Relaxed point defects in Sb2TeSO8 (P-1)

Each is one defect in a periodic cell, named by the atoms that it adds and removes. Nearby atoms may have rearranged, and its site needn't be the most stable one. Unless it was free, the lattice is the bulk crystal's, which may come from another functional.

One O vacancy (O47S6Sb12Te6), relaxed in r2SCAN:
71
Lattice="8.1909 -6.8637 0.0445 8.7035 6.8711 -0.0224 13.6867 -8.0949 9.6093" pbc="T T T"
O 3.021 1.369 0.302
O 8.685 1.351 0.329
O 14.519 1.461 0.322
S 2.855 -1.907 1.049
O 11.326 3.512 1.036
O 13.958 -3.289 1.144
S 8.564 -1.824 1.082
S 14.159 -1.835 1.087
O 8.417 -3.283 1.192
O 4.216 -1.574 1.469
O 15.513 -1.467 1.507
O 9.909 -1.397 1.468
Sb 8.691 -6.265 1.9
Sb 6.139 0.601 1.863
Sb 11.775 0.649 1.857
O 18.766 -1.268 2.034
O 7.553 -1.194 2.019
O 13.158 -1.194 2.027
Te 16.982 -3.961 2.25
Te 5.786 -3.947 2.24
Te 11.351 -3.97 2.264
O 10.141 1.682 2.824
O 13.083 1.814 2.814
O 12.694 -5.189 2.876
O 10.006 -5.132 2.895
O 15.626 -5.109 2.887
O 15.793 1.663 2.852
O 13.989 -7.128 3.693
O 17.076 -0.256 3.688
O 11.459 -0.213 3.658
O 11.331 -3.111 3.989
O 16.967 -3.148 3.997
O 13.967 -10.027 4.052
Sb 12.449 -6.403 4.778
Sb 18.119 -6.331 4.801
Sb 18.093 -1.781 4.829
Sb 12.467 -1.743 4.804
Sb 15.588 0.54 4.805
Sb 15.043 -8.639 4.912
O 13.499 -4.985 5.635
O 19.24 -4.953 5.626
O 16.752 1.879 5.629
O 13.504 -7.853 5.964
O 19.163 -7.815 5.963
O 16.595 -1.008 5.965
O 20.573 -2.992 6.748
O 14.816 -9.779 6.777
O 17.49 -9.755 6.76
O 20.431 -9.738 6.803
O 14.939 -3.119 6.755
O 17.87 -2.938 6.757
Te 16.179 -10.95 7.408
Te 13.493 -4.189 7.373
Te 19.225 -4.152 7.373
O 11.688 -7.006 7.524
O 23.013 -6.98 7.605
O 17.467 -6.787 7.603
Sb 24.392 -8.815 7.774
Sb 18.818 -8.66 7.766
Sb 21.776 -1.769 7.757
O 15.114 -6.44 8.085
O 20.684 -6.633 8.183
O 18.915 -11.781 8.304
O 22.29 -4.837 8.438
S 27.537 -6.381 8.576
S 22.059 -6.281 8.553
S 16.47 -6.151 8.557
O 16.739 -4.705 8.581
O 16.256 -9.459 9.294
O 21.928 -9.479 9.301
O 27.561 -9.429 9.316

One Te vacancy (O48S6Sb12Te5), relaxed in r2SCAN:
71
Lattice="8.1909 -6.8637 0.0445 8.7035 6.8711 -0.0224 13.6867 -8.0949 9.6093" pbc="T T T"
O 2.84 1.441 0.22
O 8.695 1.385 0.183
O 14.139 1.418 0.239
S 8.415 -1.826 0.927
O 8.108 -3.255 1.039
O 4.676 -0.906 1.021
S 3.252 -1.483 1.149
S 14.073 -1.754 1.195
O 15.458 -1.338 1.38
O 9.724 -1.5 1.478
O 13.912 -3.168 1.579
O 12.095 4.004 1.576
Sb 8.913 -6.158 1.813
O 7.361 -1.099 1.776
Sb 11.75 0.616 1.817
Sb 5.998 0.406 1.931
Te 5.699 -3.991 2.054
Te 16.827 -3.957 2.144
Te 11.506 -3.881 2.142
O 13.19 -0.974 2.149
O 10.697 -7.588 2.247
O 12.652 -5.362 2.522
O 15.745 1.598 2.557
O 15.521 -5.199 2.697
O 10.045 1.815 2.739
O 9.989 -4.839 2.796
O 13.075 1.752 2.773
O 11.306 -0.181 3.593
O 17.147 -0.182 3.572
O 14.049 -7.247 3.703
O 5.776 -3.158 3.848
O 16.719 -3.053 3.834
O 11.652 -3.171 3.882
Sb 15.366 0.436 4.339
Sb 17.888 -6.401 4.605
Sb 17.897 -1.764 4.763
Sb 12.621 -6.926 4.993
Sb 12.398 -1.724 4.982
O 16.131 1.929 5.317
Sb 14.819 -10.057 5.6
O 18.921 -5.043 5.627
O 13.543 -5.328 5.677
O 16.455 -9.106 5.756
O 18.833 -7.939 5.817
O 16.319 -0.982 5.764
O 13.586 -8.388 6.081
O 14.696 -3.07 6.53
O 20.218 -9.939 6.569
O 17.542 -2.947 6.719
O 20.212 -3.08 6.819
Sb 17.816 -8.975 7.202
Te 13.343 -4.236 7.23
O 22.926 -3.616 7.32
Te 18.848 -4.243 7.355
O 17.163 -6.98 7.523
Sb 24.159 -8.779 7.56
O 21.393 -7.193 7.621
O 11.739 -6.997 7.551
Sb 21.649 -2.172 7.921
O 26.248 -6.85 8.012
O 18.983 -11.75 8.246
O 14.798 -6.91 8.155
O 16.17 -4.911 8.186
S 16.102 -6.351 8.445
S 27.546 -6.327 8.395
O 20.891 -5.11 8.764
S 21.228 -6.526 8.892
O 21.952 -9.466 9.145
O 27.26 -9.594 9.434
O 16.282 -9.455 9.471
O 19.975 -7.194 9.601

One O vacancy (O47S6Sb12Te6, charge -1, atomic moments summing to 0.6 μB), loosely relaxed in r2SCAN:
71
Lattice="-8.1909 6.8637 -0.0445 -8.7035 -6.8711 0.0224 -5.7671 -1.2362 9.5501" pbc="T T T"
O -2.406 1.343 0.307
O -8.303 1.44 0.254
O -13.88 1.498 0.308
S -8.363 -1.833 1.027
O -11.343 3.469 1.049
S -11.007 4.903 1.01
O -8.612 -3.274 1.123
S -13.934 -1.69 1.179
O -13.97 -3.144 1.405
O -7.011 -1.5 1.487
O -12.604 -1.166 1.467
O -9.641 5.125 1.499
Sb -5.117 0.49 1.834
Sb -10.75 0.771 1.83
O -9.362 -1.129 1.901
Sb -16.431 0.712 1.94
O -3.778 -1.289 2.053
O -14.942 -1.063 2.118
Te -11.244 -3.964 2.171
Te -7.987 2.981 2.201
Te -13.713 2.959 2.269
O -12.498 -5.217 2.815
O -6.76 1.625 2.8
O -9.445 1.952 2.797
O -9.837 -5.039 2.938
O -12.413 1.67 2.856
O -15.115 1.846 2.904
O -10.94 -0.132 3.647
O -5.448 -0.271 3.661
O -16.773 -0.151 3.73
O -11.364 -2.992 3.815
O -7.969 3.788 3.936
O -13.69 3.739 4.017
Sb -9.983 -1.852 4.639
Sb -12.506 0.433 4.774
Sb -6.957 0.516 4.75
Sb -10.161 -6.28 4.86
Sb -4.392 -1.731 4.892
Sb -15.719 -1.635 4.887
O -14.557 -4.941 5.567
O -11.516 1.884 5.642
O -17.346 -0.999 5.924
O -11.358 -1.02 5.874
O -5.908 -0.922 5.945
O -10.266 -3.192 6.334
O -7.688 -2.83 6.495
O -13.232 -2.911 6.603
O -15.928 -2.887 6.735
O -12.828 3.996 6.731
Te -8.761 -4.482 6.81
O -10.14 3.769 6.778
Te -14.534 -4.101 7.302
Te -11.585 2.697 7.377
O -19.183 -0.159 7.531
O -7.708 -0.004 7.491
Sb -11.662 -2.113 7.551
Sb -17.589 -1.876 7.725
Sb -6.437 -1.875 7.675
O -12.971 -0.118 7.659
O -15.39 -0.073 7.78
O -14.093 1.94 8.115
O -11.991 -4.911 8.225
O -9.976 0.374 8.252
O -13.29 -6.919 8.354
S -14.163 0.482 8.35
S -11.958 -6.352 8.526
O -17.006 -4.769 8.515
S -8.578 0.663 8.533
O -14.33 -2.608 9.177
O -20.115 -2.606 9.342
O -8.812 -2.624 9.287

One O vacancy (O47S6Sb12Te6, charge +1, atomic moments summing to 0.7 μB), loosely relaxed in r2SCAN:
71
Lattice="-8.1909 6.8637 -0.0445 -8.7035 -6.8711 0.0224 -5.7671 -1.2362 9.5501" pbc="T T T"
O -8.239 1.326 0.266
O -13.829 1.392 0.321
O -2.627 1.367 0.289
S -13.991 -1.874 1.044
O -11.115 3.531 1.043
S -10.937 4.987 1.005
S -8.413 -1.863 1.061
O -5.517 3.549 1.07
O -8.634 -3.309 1.175
O -7.053 -1.5 1.446
O -9.593 5.37 1.421
O -12.646 -1.517 1.483
Sb -16.367 0.613 1.85
Sb -10.77 0.631 1.846
Sb -5.104 0.627 1.844
O -3.757 -1.253 1.981
O -15 -1.228 1.97
O -9.389 -1.18 2.003
Te -11.133 -3.979 2.241
Te -13.721 2.93 2.209
Te -8.089 2.939 2.275
O -12.389 1.676 2.825
O -6.762 1.678 2.829
O -15.078 1.782 2.832
O -9.46 1.778 2.839
O -9.821 -5.235 2.868
O -12.507 -5.117 2.867
O -5.451 -0.254 3.629
O -11.099 -0.228 3.642
O -16.662 -0.25 3.667
O -11.136 -3.148 3.969
O -13.714 3.732 3.952
O -8.112 3.751 3.988
Sb -12.643 0.529 4.707
Sb -6.996 0.485 4.711
Sb -15.63 -1.76 4.822
Sb -10.069 -1.713 4.771
Sb -4.405 -1.729 4.799
Sb -18.183 0.522 4.764
O -14.625 -4.976 5.571
O -8.882 -4.939 5.624
O -11.533 1.894 5.58
O -11.634 -1.044 5.885
O -5.92 -0.947 5.902
O -17.103 -0.956 5.963
O -13.154 -3.172 6.721
O -15.87 -2.911 6.724
O -10.256 -2.913 6.737
O -7.579 -2.91 6.726
O -10.105 3.838 6.653
O -12.817 4.006 6.701
Te -14.602 -4.222 7.33
Te -11.513 2.749 7.294
Te -8.889 -4.103 7.361
O -13.63 -0.232 7.407
O -7.636 0.033 7.534
O -18.87 -0.086 7.568
Sb -11.87 -1.997 7.66
Sb -17.526 -1.93 7.704
Sb -6.276 -1.754 7.709
O -9.995 0.294 8.011
O -13.008 -6.495 8.098
O -14.233 1.988 8.262
O -11.321 -4.79 8.444
S -11.639 -6.224 8.529
O -17.149 -4.764 8.463
S -14.34 0.54 8.456
S -8.661 0.655 8.475
O -20.012 -2.609 9.208
O -14.488 -2.646 9.227
O -8.811 -2.614 9.218

One O vacancy (O47S6Sb12Te6, charge +2), loosely relaxed in r2SCAN:
71
Lattice="-8.1909 6.8637 -0.0445 -8.7035 -6.8711 0.0224 -5.7671 -1.2362 9.5501" pbc="T T T"
O -13.917 1.335 0.241
O -2.432 0.696 0.367
O -8.219 1.494 0.35
S -2.675 -0.88 0.846
S -14.023 -2.041 1.049
O -5.696 3.409 1.048
O -9.542 5.504 1.071
S -8.152 -1.663 1.197
O -6.8 -1.113 1.245
O -12.656 -1.833 1.519
O -8.126 -3.087 1.583
Sb -10.664 0.553 1.826
Sb -16.302 0.483 1.861
Sb -5.312 0.902 1.9
O -14.972 -1.316 1.984
O -3.486 -0.751 2.045
O -9.033 -0.935 2.2
Te -13.793 2.842 2.153
Te -11.071 -3.908 2.341
Te -8.143 3.028 2.287
O -12.365 1.678 2.717
O -9.627 1.977 2.752
O -9.871 -5.322 2.871
O -12.59 -4.866 2.863
O -15.023 1.614 2.878
O -6.888 1.722 2.919
O -16.73 -0.387 3.628
O -11.032 -0.257 3.629
O -5.473 -0.145 3.668
O -13.792 3.758 3.833
O -11.047 -3.089 4.022
O -8.151 3.712 4.069
Sb -18.309 0.358 4.649
Sb -4.465 -1.742 4.7
Sb -12.586 0.51 4.657
Sb -7 0.477 4.846
Sb -15.675 -1.819 4.925
Sb -9.959 -1.692 4.885
O -9.051 -5.068 5.509
O -11.43 1.868 5.493
O -14.536 -5.068 5.717
O -6.005 -1.149 5.859
O -11.54 -0.95 5.911
O -17.198 -1.002 5.959
O -12.741 3.882 6.61
O -7.535 -3.308 6.705
O -13.28 -2.933 6.693
O -10.257 -2.912 6.696
O -10.029 3.734 6.713
O -15.93 -2.986 6.829
Te -9.027 -4.307 7.223
Te -11.444 2.617 7.248
Te -14.518 -4.163 7.404
O -7.933 -0.392 7.453
O -19.116 -0.209 7.46
Sb -6.151 -2.17 7.635
O -13.276 0.048 7.584
Sb -17.595 -1.855 7.741
Sb -11.923 -1.851 7.679
O -15.589 0.565 8.108
O -13.261 -7.026 8.189
O -11.951 -5.009 8.203
S -11.941 -6.459 8.447
O -10.118 -0.016 8.405
S -8.706 0.23 8.513
S -14.201 0.776 8.522
O -13.844 2.208 8.482
O -17.041 -5.287 8.832
O -19.975 -2.739 9.229
O -9.134 -2.732 9.299
O -14.536 -2.705 9.414

One O vacancy (O47S6Sb12Te6, charge -2), loosely relaxed in r2SCAN:
71
Lattice="-8.1909 6.8637 -0.0445 -8.7035 -6.8711 0.0224 -5.7671 -1.2362 9.5501" pbc="T T T"
O -13.824 1.323 0.134
O -2.794 1.238 0.184
O -8.03 1.516 0.261
O -10.857 3.718 0.863
S -13.77 -1.781 1.143
S -8.271 -1.717 1.081
O -6.808 -1.713 1.242
S -10.666 5.193 1.192
O -12.429 -1.241 1.288
O -13.776 -3.229 1.41
O -8.812 -3.046 1.385
Sb -5.12 0.414 1.838
Sb -16.226 0.46 1.799
Sb -10.555 0.786 1.823
O -8.823 -0.712 2.024
Te -11.227 -4.1 2.118
O -3.738 -1.317 2.147
Te -13.62 2.954 2.107
O -14.682 -1.142 2.183
Te -7.905 3.08 2.249
O -9.498 5.245 2.152
O -9.846 -5.386 2.547
O -15.061 1.844 2.621
O -12.292 1.75 2.682
O -12.484 -5.337 2.825
O -6.722 1.667 2.825
O -9.383 2.094 2.821
O -10.777 -0.103 3.539
O -5.588 -0.312 3.657
O -16.526 -0.151 3.687
O -11.121 -3.338 3.852
O -13.776 3.717 3.857
O -7.774 3.8 4.014
Sb -10.023 -6.258 4.563
Sb -12.352 0.256 4.615
Sb -7.111 0.549 4.681
Sb -4.554 -1.768 4.851
Sb -9.538 -2.814 4.993
Sb -15.608 -1.584 4.99
O -8.983 -4.724 5.133
O -11.586 1.894 5.503
O -14.65 -5.055 5.676
O -11.403 -1.03 5.816
O -6.217 -1.151 5.852
O -17.289 -0.912 5.888
O -10.64 -3.263 6.626
O -13.406 -2.862 6.615
O -10.229 3.796 6.695
O -12.979 3.925 6.663
O -16.031 -2.889 6.77
O -8.092 -2.927 7.128
Te -11.647 2.642 7.228
Te -14.645 -4.086 7.349
O -19.394 -0.254 7.31
Sb -11.947 -1.786 7.52
O -7.776 -0.003 7.464
O -13.2 0.139 7.461
Sb -17.727 -1.787 7.646
Sb -6.505 -1.9 7.711
O -10.092 0.512 7.94
Te -9.503 -3.977 8.149
O -15.521 0.075 8.106
O -11.936 -4.967 8.228
O -13.395 -6.854 8.33
O -14.22 2.124 8.326
S -12.002 -6.43 8.425
S -14.243 0.664 8.445
S -8.725 0.672 8.419
O -17.053 -4.787 8.537
O -14.405 -2.564 9.24
O -20.122 -2.723 9.373

One interstitial H atom (HO48S6Sb12Te6, charge +1), loosely relaxed in r2SCAN:
73
Lattice="-8.1909 6.8637 -0.0445 -8.7035 -6.8711 0.0224 -5.7671 -1.2362 9.5501" pbc="T T T"
O -2.676 1.181 0.11
O -13.846 1.346 0.218
O -8.337 1.441 0.273
O -5.588 3.349 0.928
O -11.211 3.527 0.871
S -14.018 -2.077 1.027
S -8.263 -1.7 1.107
S -10.998 4.936 1.142
O -8.274 -3.148 1.332
O -6.95 -1.146 1.403
O -12.697 -1.808 1.597
O -9.679 5.231 1.689
Sb -16.405 0.464 1.846
Sb -10.735 0.659 1.786
O -15.071 -1.459 1.928
Sb -5.251 0.777 1.877
O -9.289 -1.093 2.037
O -3.866 -1.385 2.074
Te -13.841 2.865 2.104
Te -8.114 2.972 2.237
Te -11.088 -3.956 2.296
O -12.421 1.714 2.734
O -15.085 1.625 2.767
O -6.793 1.706 2.839
O -9.518 1.847 2.806
O -9.842 -5.32 2.856
O -12.538 -5.001 2.865
O -11.125 -0.218 3.568
O -16.674 -0.344 3.661
O -5.447 -0.163 3.673
O -5.682 -3.124 3.863
O -11.053 -3.104 3.974
O -8.093 3.677 4.015
Sb -4.47 -1.777 4.639
Sb -12.669 0.565 4.614
Sb -18.254 0.343 4.722
Sb -10.041 -1.616 4.786
Sb -15.638 -1.842 4.869
Sb -6.946 0.538 4.87
O -11.528 1.933 5.448
O -9.061 -5.03 5.585
O -14.416 -5.001 5.662
O -5.973 -1.086 5.84
O -11.623 -0.917 5.836
O -17.171 -1.058 5.93
O -12.802 3.911 6.64
O -7.578 -3.122 6.675
O -13.214 -2.888 6.723
O -10.272 -2.805 6.69
O -10.078 3.748 6.654
O -15.881 -2.999 6.753
Te -11.487 2.632 7.226
Te -9.028 -4.162 7.257
Te -14.453 -4.137 7.381
O -19.021 -0.209 7.449
O -13.258 0.165 7.542
O -7.506 0.205 7.46
Sb -6.155 -2.027 7.631
Sb -17.565 -1.946 7.711
Sb -11.911 -1.716 7.653
O -9.897 0.38 7.752
O -15.623 0.511 7.942
O -13.163 -6.978 8.145
O -11.808 -4.995 8.181
S -8.598 0.702 8.329
S -20.03 0.424 8.381
S -14.288 0.791 8.469
O -14.016 2.236 8.522
O -17.132 -4.763 8.657
O -19.923 -2.714 9.223
O -14.44 -2.611 9.269
O -8.738 -2.424 9.401
H -8.588 -1.226 9.527

One interstitial H atom (HO48S6Sb12Te6, charge -1), loosely relaxed in r2SCAN:
73
Lattice="-8.1909 6.8637 -0.0445 -8.7035 -6.8711 0.0224 -5.7671 -1.2362 9.5501" pbc="T T T"
O -2.86 1.334 0.224
O -13.786 1.428 0.254
O -8.34 1.391 0.265
O -5.374 2.989 0.605
O -8.694 -3.241 1.016
S -14.066 -2.462 1.015
S -8.449 -1.806 1.015
O -11.005 3.529 1.102
S -10.893 5.003 1.053
O -7.11 -1.473 1.499
O -12.794 -2.064 1.598
O -9.612 5.449 1.572
Sb -10.8 0.711 1.803
Sb -5.194 0.806 1.824
O -3.81 -1.296 1.942
O -9.471 -1.148 1.914
Sb -15.701 0.462 1.874
O -15.165 -2.243 2.011
Te -11.08 -3.973 2.211
Te -13.639 3.166 2.177
Te -8.216 2.969 2.264
H -14.18 -0.094 2.461
O -15.152 2.221 2.724
O -9.806 -5.232 2.805
O -12.534 -5.026 2.84
O -12.409 1.805 2.805
O -6.781 1.808 2.837
O -9.473 1.664 2.904
O -11.264 -0.252 3.524
O -16.457 -0.189 3.688
O -5.443 -0.109 3.674
O -11.109 -3.11 3.929
O -13.647 3.925 3.917
O -8.245 3.769 3.995
Sb -18.161 0.533 4.489
Sb -12.734 0.608 4.613
Sb -10.134 -1.635 4.748
Sb -15.664 -1.815 4.823
Sb -4.376 -1.568 4.84
Sb -6.961 0.58 4.802
O -11.54 1.946 5.445
O -9.016 -4.894 5.511
O -14.525 -4.93 5.653
O -11.699 -0.922 5.811
O -17.161 -1.012 5.894
O -5.954 -0.935 5.924
O -12.813 4.017 6.646
O -7.592 -2.992 6.664
O -13.228 -2.917 6.72
O -10.29 -2.774 6.674
O -10.126 3.828 6.667
O -15.913 -2.938 6.77
Te -9.011 -4.095 7.236
Te -11.538 2.699 7.205
Te -14.53 -4.102 7.396
O -19.039 -0.133 7.458
O -13.326 0.064 7.512
Sb -11.944 -1.708 7.649
O -7.597 -0.029 7.574
Sb -17.553 -1.852 7.657
Sb -6.297 -1.866 7.718
O -9.968 0.332 7.751
O -15.675 0.394 7.976
O -13.148 -6.773 8.212
O -11.669 -4.87 8.26
O -17.106 -4.803 8.414
S -8.687 0.631 8.4
O -14.072 2.148 8.441
S -11.788 -6.316 8.466
S -14.332 0.705 8.462
O -8.669 -2.649 9.241
O -14.426 -2.516 9.178
O -20.137 -2.863 9.373

One interstitial H atom (HO48S6Sb12Te6, atomic moments summing to 0.7 μB), loosely relaxed in r2SCAN:
73
Lattice="-8.1909 6.8637 -0.0445 -8.7035 -6.8711 0.0224 -5.7671 -1.2362 9.5501" pbc="T T T"
O -2.726 1.187 0.094
O -8.352 1.447 0.229
O -13.61 1.27 0.301
O -5.628 3.3 0.87
O -11.139 3.516 0.852
S -14.076 -2.121 0.988
S -11.004 4.93 1.134
S -8.261 -1.671 1.168
O -6.933 -1.109 1.391
O -8.259 -3.109 1.467
O -12.766 -1.848 1.581
O -9.719 5.276 1.732
Sb -16.468 0.463 1.849
Sb -10.754 0.658 1.775
O -15.145 -1.525 1.873
Sb -5.299 0.798 1.868
O -3.923 -1.451 2.037
O -9.247 -1.023 2.119
Te -13.845 2.841 2.065
Te -8.155 2.989 2.222
Te -11.117 -3.95 2.286
O -15.08 1.594 2.722
O -12.405 1.748 2.749
O -9.872 -5.299 2.835
O -6.815 1.737 2.845
O -9.538 1.838 2.797
O -12.57 -4.99 2.854
O -11.172 -0.224 3.551
O -16.681 -0.326 3.65
O -5.477 -0.166 3.658
O -5.718 -3.124 3.828
O -11.08 -3.09 3.964
O -8.149 3.7 3.976
Sb -4.496 -1.782 4.588
Sb -12.7 0.584 4.609
Sb -10.079 -1.603 4.793
Sb -18.226 0.309 4.764
Sb -15.608 -1.927 4.92
Sb -6.92 0.564 4.917
O -11.508 1.921 5.421
O -9.083 -5.003 5.593
O -14.302 -5.069 5.673
O -11.669 -0.904 5.82
O -5.95 -1.087 5.855
O -17.126 -1.008 5.925
O -15.982 -3.057 6.575
O -10.101 3.783 6.594
O -12.826 3.855 6.608
O -7.613 -3.066 6.672
O -10.322 -2.816 6.682
O -13.404 -2.709 6.752
Te -11.452 2.632 7.197
Te -9.054 -4.145 7.273
Te -14.256 -4.306 7.467
O -18.949 -0.271 7.48
O -13.212 0.288 7.536
O -7.463 0.283 7.503
Sb -17.415 -2.082 7.649
Sb -6.151 -2.08 7.625
Sb -11.982 -1.685 7.642
O -9.865 0.238 7.646
O -15.595 0.544 7.875
O -13.022 -6.837 8.317
S -8.643 0.688 8.293
O -11.429 -4.992 8.351
S -19.818 0.422 8.476
S -14.292 0.846 8.451
O -17.355 -4.776 8.636
O -14.064 2.298 8.564
O -19.969 -2.751 9.189
O -14.496 -2.647 9.351
O -8.728 -2.425 9.401
H -8.603 -1.192 9.527
